Relaxed crystal structures

HfCrSi (Pnma), relaxed in r2SCAN:
{"group": "Pnma", "cell": {"a": 6.634, "b": 3.645, "c": 7.854}, "sites": [["Hf", "4c", 0.034, 0.25, 0.1701], ["Cr", "4c", 0.1316, 0.25, 0.5587], ["Si", "4c", 0.2624, 0.25, 0.8638]]}

Hf3Fe2Si3 (Cmcm), relaxed in r2SCAN:
{"group": "Cmcm", "cell": {"a": 3.803, "b": 9.994, "c": 12.963}, "sites": [["Hf", "4c", 0, 0.1328, 0.25], ["Hf", "8f", 0, 0.4227, 0.116], ["Fe", "8f", 0, 0.2774, 0.5839], ["Si", "4c", 0, 0.8349, 0.25], ["Si", "8f", 0, 0.1097, 0.0422]]}

Hf3Fe2Si3 (Cmcm), relaxed in LDA:
{"group": "Cmcm", "cell": {"a": 3.765, "b": 9.765, "c": 12.624}, "sites": [["Hf", "4c", 0, 0.1355, 0.25], ["Hf", "8f", 0, 0.422, 0.1141], ["Fe", "8f", 0, 0.2789, 0.5816], ["Si", "4c", 0, 0.8342, 0.25], ["Si", "8f", 0, 0.1125, 0.0427]]}

Hf3Ni2Si3 (Cmcm), relaxed in LDA:
{"group": "Cmcm", "cell": {"a": 3.78, "b": 9.657, "c": 12.708}, "sites": [["Hf", "4c", 0, 0.1344, 0.25], ["Hf", "8f", 0, 0.4271, 0.1178], ["Ni", "8f", 0, 0.2815, 0.5897], ["Si", "4c", 0, 0.8403, 0.25], ["Si", "8f", 0, 0.113, 0.0404]]}
